Relaxed structures from a DFT study of the 180° domain wall on (010) in polar orthorhombic (Pca21) Hf0.875Ti0.125O2

They can include metastable forms and reference structures, such as a clean host or a free molecule. Learned potentials proposed many of the starting structures, and made any amorphous part.

The alloy with the wall at one place (49 Hf, 112 O and 7 Ti atoms), relaxed in r2SCAN+rVV10:
168
Lattice="5.0146 5.2114 -0.0045 -5.0146 5.2114 0.0024 -0.0241 -0.0068 34.7849" pbc="T T T"
O -1.191 1.365 0.225
O 1.321 6.449 0.214
O -3.686 6.456 0.233
O -1.194 6.561 0.164
Hf 0.108 2.766 1.142
Hf -2.398 5.035 1.15
Hf 0.094 7.985 1.139
Hf 2.627 5.04 1.157
O -3.065 3.284 2.113
O -0.533 4.543 2.09
O -0.507 9.787 2.059
O 2.012 3.242 2.214
O 1.94 5.895 2.847
O -0.559 1.947 2.86
O -2.999 5.916 2.886
O -0.613 7.164 2.862
Hf 0.125 0.18 3.805
Hf 0.098 5.385 3.824
Ti -2.378 7.62 3.778
Hf 2.622 7.644 3.824
O -1.198 8.989 4.707
O -1.149 3.83 4.814
O -3.67 3.998 4.769
O 1.345 3.991 4.763
O -3.618 6.641 5.123
O -1.133 1.196 5.177
O -1.153 6.432 5.179
O 1.358 6.597 5.173
Hf 0.13 2.763 6.134
Hf 2.586 5.019 6.116
Hf -2.412 5.058 6.133
Hf 0.068 7.972 6.112
O -3.09 3.284 7.079
O 1.948 3.259 7.089
O -0.606 9.709 7.084
O -0.544 4.555 7.208
O -0.629 1.903 7.804
O -3.154 5.897 7.799
O 1.841 5.851 7.828
O -0.563 7.085 7.838
Hf 0.058 0.163 8.794
Ti 0.1 5.407 8.754
Hf -2.42 7.622 8.799
Hf 2.56 7.645 8.786
O -1.196 3.808 9.748
O -3.704 3.989 9.734
O 1.283 4.017 9.747
O -1.204 9.017 9.748
O -1.144 6.369 10.086
O 3.821 6.423 10.148
O 1.31 6.588 10.133
O 1.338 1.395 10.167
Hf 0.043 2.783 11.102
Hf -2.424 5.036 11.102
Hf 2.546 5.048 11.1
Hf 0.06 7.97 11.106
O -0.606 9.76 12.033
O -3.146 3.297 12.079
O -0.609 4.526 12.082
O 1.903 3.272 12.186
O -0.67 1.916 12.797
O -3.1 5.927 12.816
O 1.82 5.917 12.763
O -0.725 7.151 12.795
Ti -2.451 7.606 13.707
Hf 0.01 0.176 13.76
Hf 0.035 5.39 13.799
Hf 2.531 7.626 13.784
O -1.218 3.819 14.706
O -3.752 4 14.707
O -1.293 9.01 14.65
O 1.308 4.073 14.79
O 1.307 1.448 15.049
O -1.246 6.453 15.113
O 1.272 6.611 15.131
O 3.757 6.383 15.16
Hf -2.485 5.051 16.042
Hf -0.027 8.002 16.028
Hf 0.077 2.797 16.053
Ti 2.541 5.003 16.062
O -3.186 3.312 17.04
O 1.934 3.32 17.006
O -0.656 4.549 17.014
O 4.324 4.567 16.966
O 1.932 5.851 17.656
O -0.592 1.978 17.799
O -3.159 5.906 17.754
O -0.615 7.157 17.786
Hf 0.01 0.175 18.698
Hf 0.039 5.375 18.707
Hf -2.475 7.644 18.73
Hf 2.538 7.647 18.69
O 1.246 3.849 19.645
O -1.268 3.968 19.65
O 3.756 3.965 19.655
O 1.235 9.072 19.704
O 1.277 1.348 20.117
O -1.219 6.444 20.108
O 3.785 6.444 20.091
O 1.29 6.562 20.052
Hf -0.02 2.767 21.026
Hf -2.521 5.039 21.036
Hf 2.507 5.028 21.033
Hf -0.014 7.978 21.038
O -1.884 3.255 21.974
O 0.652 4.521 21.985
O -1.895 8.443 21.955
O 0.594 9.768 22.113
O -1.846 5.865 22.744
O 0.678 7.119 22.725
O 0.59 1.891 22.77
O 3.211 5.847 22.757
Ti -0.05 0.199 23.662
Hf -0.001 5.368 23.708
Hf -2.535 7.622 23.692
Hf 2.507 7.635 23.715
O 1.262 3.807 24.648
O -1.248 3.971 24.648
O 3.806 4.023 24.598
O 1.256 9.016 24.7
O -3.81 6.369 25.022
O -1.25 1.368 25.053
O 1.249 6.412 25.065
O -1.269 6.591 25.056
Hf 0.01 2.742 26.02
Hf -2.523 5.032 25.993
Hf 2.547 5.035 26.014
Hf -0.008 7.984 26.014
O -1.862 8.455 26.934
O -1.821 3.277 26.973
O 0.695 4.497 26.986
O -4.374 4.546 27.093
O 0.665 1.856 27.746
O -1.786 5.88 27.676
O 3.269 5.861 27.714
O 0.723 7.124 27.698
Ti 0.05 0.165 28.661
Hf 0.014 5.377 28.675
Hf -2.486 7.595 28.674
Hf 2.553 7.636 28.673
O -1.171 9.218 29.549
O 1.286 3.8 29.612
O -3.708 3.855 29.605
O -1.251 4.018 29.658
O -1.19 1.356 30.013
O -3.718 6.338 30.027
O 1.294 6.434 30.033
O -1.234 6.583 30.033
Hf 2.567 5.026 30.926
Hf 0.051 8.005 30.928
Hf 0.007 2.771 30.962
Ti -2.518 5.001 30.959
O -1.885 3.291 31.877
O 0.716 4.521 31.931
O -4.28 4.554 31.908
O -1.801 8.49 31.9
O -1.891 5.828 32.564
O 0.644 1.956 32.705
O 3.19 5.876 32.663
O 0.643 7.147 32.684
Hf 0.029 0.158 33.621
Hf 0.021 5.358 33.609
Hf -2.488 7.622 33.589
Hf 2.513 7.632 33.605
O -1.173 3.842 34.541
O -1.178 9.048 34.549
O 1.346 3.946 34.602
O -3.682 3.957 34.562

The alloy with the wall at one place (49 Hf, 112 O and 7 Ti atoms), relaxed in r2SCAN+rVV10:
168
Lattice="5.0146 5.2114 0.0026 -5.0146 5.2114 -0.0043 0.024 -0.0055 34.7872" pbc="T T T"
O -1.255 1.354 0.189
O 1.26 6.449 0.227
O -3.756 6.453 0.218
O -1.242 6.57 0.228
Hf 0.041 2.777 1.143
Hf -2.466 5.034 1.152
Hf 2.55 5.046 1.162
Hf 0.061 7.982 1.167
O -3.076 3.235 2.077
O 1.913 3.264 2.097
O -0.615 4.525 2.116
O -0.562 9.776 2.235
O -0.569 1.888 2.878
O -3.173 5.854 2.883
O 1.876 5.871 2.871
O -0.628 7.138 2.867
Ti 0.081 0.205 3.782
Hf 0.037 5.376 3.836
Hf -2.468 7.647 3.834
Hf 2.566 7.623 3.82
O -3.775 4.022 4.718
O -1.23 3.812 4.77
O 1.287 3.984 4.774
O -1.219 9.026 4.824
O 3.846 6.374 5.14
O 1.284 1.371 5.164
O -1.218 6.419 5.194
O 1.303 6.598 5.192
Hf 0.038 2.75 6.136
Hf -2.518 5.037 6.112
Hf 2.562 5.038 6.14
Hf 0.029 7.989 6.143
O 1.878 3.265 7.088
O -0.676 4.5 7.106
O 1.879 8.47 7.062
O -0.593 9.765 7.226
O -0.629 1.882 7.848
O -3.246 5.863 7.828
O 1.82 5.88 7.822
O -0.692 7.114 7.835
Ti 0.044 0.187 8.78
Hf -0.028 5.37 8.802
Hf -2.524 7.605 8.814
Hf 2.528 7.631 8.779
O -1.291 3.833 9.745
O 1.239 3.961 9.716
O -3.775 4.067 9.729
O -1.247 9.022 9.727
O 3.799 6.387 10.099
O 1.26 6.598 10.145
O 1.246 1.333 10.161
O -1.296 6.389 10.203
Hf -0.014 2.766 11.066
Ti -2.52 5.023 11.079
Hf 2.527 5.022 11.052
Hf 0.021 8.017 11.07
O -3.101 3.319 11.982
O 1.839 3.272 12.034
O -0.69 4.555 12.019
O 4.334 4.525 12.078
O -3.101 5.838 12.695
O -0.628 1.928 12.802
O 1.87 5.882 12.789
O -0.596 7.182 12.831
Hf 0.007 5.374 13.722
Hf -2.481 7.632 13.712
Hf 2.524 7.64 13.728
Hf 0.009 0.155 13.755
O 1.237 3.839 14.674
O 3.727 3.949 14.734
O -1.274 3.955 14.678
O 1.232 9.054 14.663
O 1.276 1.345 15.074
O -1.243 6.445 15.136
O 3.772 6.449 15.128
O 1.274 6.572 15.132
Hf -0.011 2.772 16.044
Hf -2.531 5.028 16.052
Hf 2.466 5.037 16.07
Hf -0.025 7.968 16.054
O -1.864 3.282 17.021
O 0.592 4.567 16.985
O 0.61 9.756 16.985
O 3.083 3.234 17.126
O 0.694 1.955 17.774
O -1.93 5.914 17.791
O 3.156 5.886 17.766
O 0.648 7.148 17.768
Hf -0.008 0.162 18.731
Hf -0.046 5.393 18.717
Ti -2.56 7.604 18.683
Hf 2.488 7.639 18.736
O 1.268 3.784 19.669
O -1.258 3.996 19.677
O 3.748 3.986 19.676
O 1.241 9.037 19.667
O -1.318 6.643 20.023
O -1.267 1.375 20.087
O -3.773 6.43 20.068
O 1.213 6.409 20.101
Hf 0.005 2.756 21.037
Hf -2.514 5.05 21.042
Hf 2.502 5.019 21.024
Hf -0.035 7.976 21.025
O -1.863 3.251 21.966
O 3.177 3.285 22.022
O 0.688 9.711 22.019
O 0.632 4.538 22.099
O 0.725 1.885 22.71
O -1.741 5.867 22.732
O 3.21 5.874 22.718
O 0.628 7.084 22.749
Hf 0 0.156 23.713
Ti -0.003 5.395 23.653
Hf -2.482 7.628 23.72
Hf 2.497 7.629 23.677
O 1.281 3.808 24.647
O -1.19 4.036 24.592
O 3.775 3.978 24.715
O 1.279 9.011 24.662
O -1.262 1.402 25.046
O 1.226 6.37 24.999
O -3.753 6.414 25.053
O -1.237 6.588 25.073
Hf 0.027 2.789 25.993
Hf -2.46 5.04 26.009
Hf 2.491 5.048 26.013
Hf 0.031 7.959 26.027
O -1.788 3.297 26.969
O -4.318 4.52 26.975
O 0.679 4.543 26.967
O -1.823 8.473 27.112
O 0.79 1.949 27.711
O -1.821 5.923 27.726
O 3.263 5.907 27.677
O 0.771 7.108 27.694
Ti -2.505 7.597 28.606
Hf 0.043 0.172 28.687
Hf 0.074 5.388 28.695
Hf 2.577 7.625 28.695
O 1.379 3.799 29.57
O -1.179 3.996 29.609
O 1.298 9.022 29.607
O 3.792 4.083 29.718
O -1.191 1.398 30.035
O -3.693 6.442 30.014
O -1.225 6.66 29.959
O 1.344 6.387 30.078
Hf 0.106 2.781 30.94
Hf -2.451 5.047 30.949
Ti 2.561 5.002 30.973
Hf 0.007 8.011 30.964
O -1.762 3.296 31.928
O 3.179 3.329 31.939
O -4.271 4.546 31.927
O 0.77 4.562 31.882
O 3.172 5.848 32.582
O 0.703 1.942 32.696
O -1.776 5.905 32.655
O 0.669 7.186 32.711
Hf 0.049 0.164 33.617
Hf 0.067 5.379 33.609
Hf -2.45 7.642 33.643
Hf 2.555 7.641 33.598
O -1.187 3.851 34.556
O -3.694 3.97 34.561
O 1.323 3.966 34.567
O -1.177 9.073 34.614

The alloy with the wall at one place (49 Hf, 112 O and 7 Ti atoms), relaxed in r2SCAN+rVV10:
168
Lattice="5.0146 5.2114 0 -5.0146 5.2114 0 0.0478 -0.0111 34.7872" pbc="T T T"
O -1.241 1.354 0.19
O 1.274 6.448 0.229
O -3.742 6.453 0.224
O -1.228 6.571 0.229
Hf 0.056 2.777 1.145
Hf -2.45 5.034 1.155
Hf 2.565 5.046 1.163
Hf 0.077 7.982 1.168
O -3.056 3.232 2.077
O 1.931 3.263 2.096
O -0.595 4.527 2.116
O -0.541 9.779 2.228
O -0.55 1.887 2.881
O -3.152 5.854 2.886
O 1.897 5.871 2.872
O -0.608 7.138 2.87
Ti 0.095 0.203 3.785
Hf 0.056 5.377 3.838
Hf -2.451 7.645 3.838
Hf 2.586 7.625 3.821
O -3.751 4.019 4.711
O -1.206 3.819 4.767
O 1.307 3.978 4.771
O -1.195 9.042 4.812
O 3.864 6.386 5.147
O 1.302 1.363 5.168
O -1.198 6.43 5.199
O 1.322 6.589 5.196
Hf 0.064 2.752 6.138
Hf -2.491 5.036 6.113
Hf 2.585 5.036 6.137
Hf 0.057 7.999 6.131
O -3.077 3.238 7.026
O 1.933 3.252 7.068
O -0.622 4.515 7.092
O -0.539 9.786 7.187
O -3.196 5.846 7.846
O 1.88 5.87 7.846
O -0.638 7.138 7.846
O -0.571 1.897 7.881
Ti 0.024 0.176 8.785
Hf 0.008 5.387 8.796
Hf -2.508 7.574 8.808
Hf 2.54 7.648 8.782
O 1.23 3.814 9.693
O -1.298 3.987 9.733
O 3.768 3.985 9.673
O 1.236 9.122 9.657
O 3.796 6.421 10.112
O -1.268 6.418 10.185
O -3.748 6.502 10.194
O 1.272 6.595 10.156
Hf -0.047 2.758 11.047
Hf 2.489 5.023 11.028
Hf -0.001 8.044 11.032
Ti -2.535 5.021 11.055
O -1.954 3.296 11.96
O 3.153 3.287 12.022
O 0.631 4.526 12.008
O -4.338 4.559 12.01
O -1.977 5.833 12.676
O 0.548 1.956 12.804
O 3.103 5.883 12.761
O 0.562 7.149 12.779
Hf -0.073 0.156 13.718
Hf -0.073 5.367 13.693
Hf -2.596 7.636 13.696
Hf 2.43 7.651 13.703
O 1.186 3.819 14.676
O -1.332 3.983 14.659
O 3.677 3.98 14.731
O 1.175 9.024 14.69
O 1.176 1.206 15.09
O 1.175 6.422 15.086
O -1.344 6.588 15.054
O 3.68 6.598 15.094
Hf -0.056 2.761 16.048
Hf -2.577 5.036 16.045
Hf -0.075 7.962 16.049
Hf 2.429 5.05 16.062
O -1.869 3.304 17.032
O 0.587 4.546 16.996
O 0.606 9.727 17.01
O 3.077 3.25 17.134
O 3.17 5.901 17.734
O 0.663 7.127 17.73
O 0.697 1.945 17.76
O -1.914 5.932 17.752
Hf -0.023 0.16 18.729
Hf -0.064 5.391 18.706
Ti -2.577 7.613 18.681
Hf 2.472 7.642 18.724
O 1.254 3.776 19.668
O -1.274 4.003 19.677
O 3.732 3.995 19.678
O 1.225 9.027 19.667
O -1.338 6.651 20.006
O -1.287 1.381 20.079
O -3.789 6.423 20.067
O 1.193 6.403 20.088
Hf -0.01 2.754 21.035
Hf -2.529 5.05 21.041
Hf 2.485 5.022 21.023
Hf -0.052 7.973 21.023
O -1.871 3.253 21.967
O 3.167 3.288 22.021
O 0.679 9.707 22.016
O 0.622 4.536 22.098
O 0.719 1.883 22.705
O -1.744 5.87 22.724
O 3.205 5.875 22.711
O 0.625 7.082 22.743
Hf -0.007 0.155 23.711
Ti -0.009 5.394 23.65
Hf -2.489 7.628 23.722
Hf 2.49 7.629 23.673
O 1.275 3.806 24.646
O -1.196 4.038 24.59
O 3.769 3.979 24.714
O 1.273 9.01 24.659
O -1.268 1.403 25.043
O 1.22 6.368 24.996
O -3.759 6.412 25.054
O -1.243 6.589 25.07
Hf 0.023 2.788 25.992
Hf -2.464 5.04 26.009
Hf 2.487 5.048 26.013
Hf 0.026 7.958 26.027
O -1.79 3.298 26.968
O -4.319 4.519 26.975
O 0.677 4.541 26.966
O -1.825 8.473 27.116
O 0.793 1.948 27.709
O -1.819 5.923 27.724
O 3.266 5.906 27.673
O 0.773 7.107 27.692
Ti -2.503 7.596 28.608
Hf 0.045 0.171 28.688
Hf 0.076 5.388 28.695
Hf 2.579 7.624 28.693
O 1.383 3.798 29.57
O -1.175 3.996 29.609
O 1.301 9.022 29.605
O 3.797 4.084 29.719
O -1.186 1.399 30.034
O -3.688 6.441 30.017
O -1.22 6.661 29.959
O 1.349 6.387 30.077
Hf 0.112 2.781 30.941
Hf -2.445 5.047 30.951
Ti 2.567 5.002 30.974
Hf 0.012 8.01 30.966
O -1.754 3.296 31.929
O 3.187 3.329 31.94
O -4.263 4.545 31.928
O 0.778 4.561 31.883
O 3.182 5.847 32.581
O 0.713 1.941 32.696
O -1.766 5.905 32.655
O 0.679 7.186 32.712
Hf 0.061 0.164 33.619
Hf 0.078 5.379 33.611
Hf -2.438 7.642 33.649
Hf 2.566 7.641 33.597
O -1.15 3.845 34.556
O -3.657 3.964 34.562
O 1.36 3.96 34.568
O -1.14 9.067 34.619

The alloy with the wall at one place (49 Hf, 112 O and 7 Ti atoms), relaxed in r2SCAN+rVV10:
168
Lattice="5.0146 5.2114 0 -5.0146 5.2114 0 0.0478 -0.0111 34.7872" pbc="T T T"
O -1.192 1.354 0.183
O 1.322 6.449 0.222
O -3.693 6.454 0.217
O -1.179 6.571 0.222
Hf 0.105 2.777 1.138
Hf -2.402 5.035 1.147
Hf 2.614 5.047 1.156
Hf 0.125 7.983 1.161
O -3.01 3.235 2.071
O 1.978 3.264 2.091
O -0.549 4.526 2.111
O -0.496 9.776 2.227
O -0.501 1.888 2.871
O -3.105 5.856 2.877
O 1.945 5.872 2.862
O -0.559 7.137 2.861
Ti 0.152 0.205 3.776
Hf 0.109 5.376 3.83
Hf -2.397 7.648 3.832
Hf 2.637 7.624 3.811
O -3.702 4.023 4.713
O -1.157 3.811 4.765
O 1.36 3.985 4.769
O -1.146 9.024 4.826
O -1.096 1.161 5.13
O -1.145 6.418 5.188
O -3.658 6.583 5.159
O 1.377 6.599 5.186
Hf 0.112 2.751 6.131
Hf -2.444 5.037 6.107
Hf 2.637 5.038 6.136
Hf 0.104 7.988 6.139
O -3.062 3.26 7.056
O 1.949 3.267 7.087
O -0.605 4.498 7.104
O -0.52 9.763 7.223
O -0.554 1.881 7.839
O -3.171 5.865 7.822
O 1.897 5.881 7.813
O -0.615 7.112 7.829
Ti 0.129 0.187 8.775
Hf 0.055 5.367 8.797
Hf -2.442 7.606 8.814
Hf 2.612 7.632 8.769
O -1.206 3.825 9.748
O 1.324 3.967 9.725
O -3.691 4.074 9.729
O -1.168 9.012 9.737
O 3.884 6.378 10.086
O 1.346 6.603 10.136
O -1.212 6.377 10.193
O -3.685 6.557 10.155
Hf 0.067 2.765 11.068
Ti -2.437 5.026 11.084
Hf 2.612 5.025 11.053
Hf 0.106 8.012 11.067
O -3.045 3.33 11.999
O -0.642 4.538 12.046
O 1.883 3.299 12.077
O -0.613 9.722 12.083
O -3.029 5.857 12.675
O -0.561 1.908 12.78
O 1.948 5.899 12.771
O -0.519 7.153 12.8
Hf 0.121 0.152 13.741
Hf 0.126 5.361 13.724
Hf -2.361 7.641 13.719
Hf 2.622 7.655 13.728
O -1.12 3.808 14.712
O -3.625 3.987 14.686
O -1.129 9.027 14.712
O 1.394 3.983 14.758
O -1.121 1.219 15.116
O -1.116 6.415 15.108
O -3.613 6.589 15.082
O 1.393 6.595 15.123
Hf 0.135 2.758 16.073
Hf -2.37 5.036 16.071
Hf 2.648 5.045 16.086
Hf 0.122 7.972 16.08
O -3.042 3.284 17.035
O -0.514 4.535 17.017
O -0.486 9.781 16.992
O 2.019 3.241 17.142
O -0.566 1.932 17.784
O -3.012 5.925 17.803
O 1.934 5.886 17.787
O -0.612 7.169 17.801
Hf 0.114 0.168 18.74
Hf 0.075 5.401 18.744
Ti -2.432 7.612 18.721
Hf 2.609 7.632 18.753
O 3.791 3.931 19.615
O 1.32 3.822 19.685
O -1.19 3.973 19.661
O 1.311 9.055 19.657
O -1.147 1.218 20.119
O -1.193 6.473 20.093
O -3.647 6.594 20.065
O 1.337 6.553 20.129
Hf 0.062 2.771 21.038
Hf -2.448 5.041 21.04
Hf 2.563 5.007 21.018
Hf 0.026 7.979 21.017
O -1.837 3.231 21.942
O -4.313 4.53 21.98
O -1.809 8.477 21.992
O 0.656 4.561 22.084
O 0.744 1.901 22.723
O 3.222 5.857 22.738
O -1.738 5.843 22.765
O 0.637 7.103 22.767
Hf 0.042 0.161 23.709
Ti 0.032 5.401 23.657
Hf -2.438 7.626 23.72
Hf 2.539 7.623 23.674
O 1.324 3.816 24.637
O -1.146 4.027 24.586
O 1.323 9.02 24.645
O 3.82 3.972 24.705
O -1.215 1.399 25.046
O 1.273 6.378 25.002
O -3.707 6.421 25.056
O -1.19 6.586 25.076
Hf 0.075 2.791 25.987
Hf -2.415 5.04 26.003
Hf 2.539 5.047 26.008
Hf 0.079 7.962 26.022
O -1.744 3.297 26.962
O -4.273 4.523 26.966
O 0.725 4.545 26.96
O -1.778 8.472 27.108
O 0.837 1.951 27.707
O -1.776 5.921 27.722
O 3.31 5.905 27.671
O 0.817 7.111 27.691
Ti -2.456 7.595 28.604
Hf 0.093 0.173 28.683
Hf 0.125 5.39 28.691
Hf 2.627 7.624 28.688
O 1.432 3.8 29.564
O -1.126 3.996 29.603
O 1.35 9.024 29.598
O 3.845 4.083 29.712
O -1.138 1.399 30.03
O -3.64 6.442 30.013
O -1.173 6.661 29.954
O 1.397 6.388 30.073
Hf 0.16 2.782 30.935
Hf -2.397 5.048 30.944
Ti 2.616 5.003 30.968
Hf 0.061 8.011 30.959
O -1.706 3.297 31.922
O 3.235 3.33 31.933
O -4.215 4.546 31.921
O 0.827 4.562 31.877
O 3.23 5.848 32.574
O -1.718 5.905 32.649
O 0.761 1.942 32.69
O 0.727 7.187 32.705
Hf 0.11 0.165 33.612
Hf 0.127 5.38 33.604
Hf -2.389 7.642 33.642
Hf 2.615 7.641 33.591
O -1.101 3.845 34.55
O -3.608 3.965 34.555
O 1.409 3.962 34.561
O -1.091 9.067 34.613

The alloy with the wall at one place (49 Hf, 112 O and 7 Ti atoms), relaxed in r2SCAN+rVV10:
168
Lattice="5.0146 5.2114 0 -5.0146 5.2114 0 0.0478 -0.0111 34.7872" pbc="T T T"
O -1.202 1.354 0.185
O 1.313 6.448 0.223
O -3.703 6.453 0.217
O -1.189 6.571 0.224
Hf 0.097 2.777 1.136
Hf -2.41 5.034 1.145
Hf 2.606 5.046 1.154
Hf 0.117 7.983 1.16
O -3.016 3.234 2.071
O 1.972 3.263 2.091
O -0.556 4.526 2.111
O -0.502 9.776 2.227
O -0.504 1.887 2.871
O -3.11 5.855 2.877
O 1.942 5.872 2.862
O -0.562 7.136 2.861
Ti 0.15 0.204 3.774
Hf 0.107 5.375 3.829
Hf -2.398 7.647 3.831
Hf 2.635 7.624 3.81
O -3.702 4.022 4.713
O -1.157 3.81 4.765
O 1.36 3.985 4.769
O -1.146 9.022 4.825
O -1.095 1.161 5.13
O -1.144 6.417 5.188
O -3.657 6.582 5.159
O 1.377 6.597 5.186
Hf 0.114 2.75 6.129
Hf -2.442 5.036 6.106
Hf 2.639 5.037 6.133
Hf 0.106 7.987 6.138
O -3.058 3.258 7.055
O 1.953 3.266 7.087
O -0.601 4.497 7.104
O -0.515 9.763 7.223
O -0.546 1.88 7.838
O -3.164 5.864 7.822
O 1.905 5.88 7.812
O -0.607 7.109 7.829
Ti 0.138 0.185 8.773
Hf 0.065 5.364 8.796
Hf -2.432 7.605 8.812
Hf 2.621 7.631 8.768
O -1.196 3.823 9.749
O 1.336 3.966 9.727
O -3.68 4.074 9.73
O -1.157 9.009 9.737
O 3.896 6.376 10.085
O 1.358 6.602 10.135
O -1.201 6.373 10.192
O -3.673 6.557 10.155
Hf 0.08 2.764 11.068
Ti -2.425 5.025 11.082
Hf 2.625 5.024 11.052
Hf 0.119 8.01 11.066
O -3.035 3.331 12.002
O -0.631 4.534 12.05
O 1.894 3.299 12.082
O -0.602 9.718 12.084
O -3.012 5.856 12.672
O -0.544 1.903 12.777
O 1.965 5.899 12.768
O -0.504 7.148 12.797
Hf 0.145 0.147 13.737
Hf 0.149 5.357 13.722
Hf -2.337 7.642 13.718
Hf 2.645 7.656 13.724
O -1.094 3.799 14.721
O -3.601 3.991 14.695
O -1.103 9.02 14.715
O 1.417 3.989 14.767
O -1.094 1.211 15.112
O -1.09 6.405 15.108
O -3.589 6.594 15.076
O 1.418 6.604 15.114
Hf 0.159 2.753 16.073
Hf -2.347 5.036 16.078
Hf 2.671 5.052 16.087
Hf 0.145 7.967 16.083
O -0.491 9.763 17.014
O -3.051 3.299 17.065
O -0.52 4.51 17.054
O 2.031 3.249 17.159
O -0.56 1.916 17.763
O -3.003 5.931 17.784
O 1.938 5.907 17.76
O -0.605 7.146 17.787
Hf 0.158 0.17 18.733
Ti -2.348 7.626 18.704
Hf 0.127 5.377 18.76
Hf 2.654 7.641 18.759
O -1.156 8.982 19.64
O -1.111 3.822 19.741
O -3.634 3.992 19.704
O 1.388 3.985 19.689
O -3.578 6.63 20.047
O -1.091 1.193 20.109
O -1.113 6.43 20.12
O 1.399 6.587 20.107
Hf 0.115 7.967 21.046
Hf 0.181 2.76 21.057
Hf -2.368 5.049 21.062
Hf 2.633 5.01 21.052
O 2.03 3.23 21.989
O -3.015 3.262 21.992
O -0.536 9.711 22.017
O -0.46 4.571 22.097
O -0.55 1.911 22.75
O 1.916 5.836 22.783
O -3.074 5.875 22.757
O -0.494 7.088 22.806
Hf 0.108 0.166 23.736
Ti 0.093 5.4 23.686
Hf -2.384 7.627 23.737
Hf 2.603 7.613 23.711
O 1.311 3.864 24.598
O -1.154 4.003 24.6
O 1.333 9.043 24.638
O 3.828 3.944 24.696
O -1.153 1.245 25.085
O -1.127 6.432 25.074
O 1.34 6.545 25.081
O -3.649 6.575 25.092
Hf 0.075 2.811 25.987
Hf -2.421 5.027 26.009
Hf 2.545 5.042 26.006
Hf 0.081 7.964 26.025
O -4.311 4.544 26.946
O 0.695 4.567 26.942
O -1.778 3.271 26.95
O -1.825 8.449 27.079
O 0.784 1.968 27.734
O -1.821 5.91 27.741
O 3.254 5.884 27.702
O 0.759 7.141 27.737
Ti -2.48 7.593 28.607
Hf 0.072 0.175 28.686
Hf 0.107 5.394 28.695
Hf 2.605 7.618 28.697
O 1.415 3.809 29.564
O -1.142 3.987 29.598
O 1.336 9.035 29.597
O 3.827 4.067 29.7
O -1.157 1.386 30.043
O -3.657 6.448 30.017
O -1.19 6.651 29.964
O 1.38 6.392 30.085
Hf 0.145 2.783 30.935
Hf -2.411 5.048 30.943
Ti 2.603 5 30.967
Hf 0.047 8.01 30.957
O -1.723 3.296 31.92
O 3.22 3.33 31.931
O -4.234 4.547 31.918
O 0.81 4.561 31.877
O 3.213 5.845 32.58
O 0.746 1.944 32.692
O -1.734 5.902 32.653
O 0.711 7.189 32.708
Hf 0.098 0.165 33.612
Hf 0.115 5.38 33.604
Hf -2.4 7.641 33.642
Hf 2.603 7.64 33.59
O -1.111 3.844 34.549
O -3.618 3.966 34.554
O 1.399 3.961 34.561
O -1.101 9.066 34.612
